Relaxed crystal structures

CrPSe3 (P21/m), relaxed in r2SCAN+rVV10:
{"group": "P2_1/m", "cell": {"a": 6.174, "b": 11.257, "c": 6.99, "beta": 112.97}, "sites": [["Cr", "4f", 0.2444, 0.0841, 0.4721], ["P", "2e", 0.6266, 0.25, 0.2246], ["P", "2e", 0.7849, 0.25, 0.5721], ["Se", "2e", 0.0032, 0.25, 0.2184], ["Se", "2e", 0.4976, 0.25, 0.6914], ["Se", "4f", 0.0199, 0.0937, 0.7124], ["Se", "4f", 0.4761, 0.0445, 0.2539]]}

Ba4CrSe5 (P4/nmm), relaxed in r2SCAN+rVV10:
{"group": "P4/nmm", "origin": 2, "cell": {"a": 4.726, "c": 29.357}, "sites": [["Ba", "2c", 0.25, 0.25, 0.1019], ["Ba", "2c", 0.25, 0.25, 0.3312], ["Ba", "2c", 0.25, 0.25, 0.5559], ["Ba", "2c", 0.25, 0.25, 0.7789], ["Cr", "2c", 0.25, 0.25, 0.9715], ["Se", "2a", 0.75, 0.25, 0], ["Se", "2c", 0.25, 0.25, 0.2176], ["Se", "2c", 0.25, 0.25, 0.4436], ["Se", "2c", 0.25, 0.25, 0.6676], ["Se", "2c", 0.25, 0.25, 0.8861]]}

BaCrSe3 (P21/c), relaxed in r2SCAN+rVV10:
{"group": "P2_1/c", "cell": {"a": 12.045, "b": 7.196, "c": 6.494, "beta": 101.41}, "sites": [["Cr", "4e", 0.0017, 0.1191, 0.7553], ["Se", "4e", 0.1205, 0.133, 0.1364], ["Se", "4e", 0.116, 0.6373, 0.1102], ["Ba", "4e", 0.3223, 0.005, 0.9365], ["Se", "4e", 0.4978, 0.6271, 0.1203]]}

Ra4CrSe5 (P4/nmm), relaxed in r2SCAN+rVV10:
{"group": "P4/nmm", "origin": 2, "cell": {"a": 4.831, "c": 30.067}, "sites": [["Ra", "2c", 0.25, 0.25, 0.0996], ["Ra", "2c", 0.25, 0.25, 0.3299], ["Ra", "2c", 0.25, 0.25, 0.5563], ["Ra", "2c", 0.25, 0.25, 0.7811], ["Cr", "2c", 0.25, 0.25, 0.9731], ["Se", "2a", 0.75, 0.25, 0], ["Se", "2c", 0.25, 0.25, 0.2156], ["Se", "2c", 0.25, 0.25, 0.4431], ["Se", "2c", 0.25, 0.25, 0.6688], ["Se", "2c", 0.25, 0.25, 0.8892]]}

Sr4CrSe5 (P21/m), relaxed in r2SCAN+rVV10:
{"group": "P2_1/m", "cell": {"a": 4.349, "b": 4.516, "c": 29.483, "beta": 94.08}, "sites": [["Sr", "2e", 0.0773, 0.25, 0.1275], ["Sr", "2e", 0.1739, 0.25, 0.3409], ["Sr", "2e", 0.2753, 0.25, 0.5529], ["Sr", "2e", 0.376, 0.25, 0.7644], ["Cr", "2e", 0.4835, 0.25, 0.9563], ["Se", "2e", 0.123, 0.25, 0.2347], ["Se", "2e", 0.2246, 0.25, 0.447], ["Se", "2e", 0.326, 0.25, 0.6588], ["Se", "2e", 0.4288, 0.25, 0.8688], ["Se", "2e", 0.7316, 0.25, 0.035]]}

BaCrSe3 (P21), relaxed in r2SCAN+rVV10:
{"group": "P2_1", "cell": {"a": 11.906, "b": 7.268, "c": 6.476, "beta": 100.71}, "sites": [["Cr", "2a", 0.0004, 0.219, 0.5014], ["Cr", "2a", 0.0008, 0.4728, 0.0069], ["Se", "2a", 0.1218, 0.2238, 0.878], ["Se", "2a", 0.117, 0.468, 0.383], ["Se", "2a", 0.1211, 0.7251, 0.8694], ["Se", "2a", 0.1146, 0.9669, 0.3554], ["Ba", "2a", 0.3193, -0.0031, 0.7148], ["Ba", "2a", 0.3246, 0.498, 0.1667], ["Se", "2a", 0.501, 0.6192, 0.6186], ["Se", "2a", 0.5002, 0.8653, 0.1418]]}

BaCrSe3 (P21), relaxed in r2SCAN:
{"group": "P2_1", "cell": {"a": 11.994, "b": 7.321, "c": 6.51, "beta": 100.61}, "sites": [["Cr", "2a", 0.0002, 0.219, 0.5011], ["Cr", "2a", 0.0001, 0.4721, 0.0058], ["Se", "2a", 0.1207, 0.223, 0.8769], ["Se", "2a", 0.1151, 0.4682, 0.3802], ["Se", "2a", 0.1203, 0.7239, 0.87], ["Se", "2a", 0.1138, 0.9672, 0.357], ["Ba", "2a", 0.3185, -0.0057, 0.7158], ["Ba", "2a", 0.3239, 0.4951, 0.1664], ["Se", "2a", 0.501, 0.6135, 0.619], ["Se", "2a", 0.5001, 0.8624, 0.1406]]}

BaCrSe3 (P63/mmc), relaxed in r2SCAN+rVV10:
{"group": "P6_3/mmc", "cell": {"a": 6.889, "c": 6.008}, "sites": [["Cr", "2a", 0, 0, 0], ["Ba", "2d", "1/3", "2/3", 0.75], ["Se", "6h", 0.169, 0.338, 0.25]]}

BaCrSe3 (P-1), relaxed in r2SCAN+rVV10:
{"group": "P-1", "cell": {"a": 12.009, "b": 7.322, "c": 6.395, "alpha": 89.85, "beta": 100.08, "gamma": 99.22}, "sites": [["Cr", "2i", -0.0001, 0.1226, 0.7547], ["Cr", "2i", -0.0001, 0.3754, 0.2514], ["Se", "2i", 0.1241, 0.1608, 0.1272], ["Se", "2i", 0.1158, 0.4033, 0.6298], ["Se", "2i", 0.1234, 0.6602, 0.121], ["Se", "2i", 0.1154, 0.9031, 0.6112], ["Ba", "2i", 0.3211, 0.9736, 0.984], ["Ba", "2i", 0.3253, 0.4761, 0.3966], ["Se", "2i", 0.4843, 0.6243, 0.8802], ["Se", "2i", 0.5148, 0.8796, 0.3845]]}
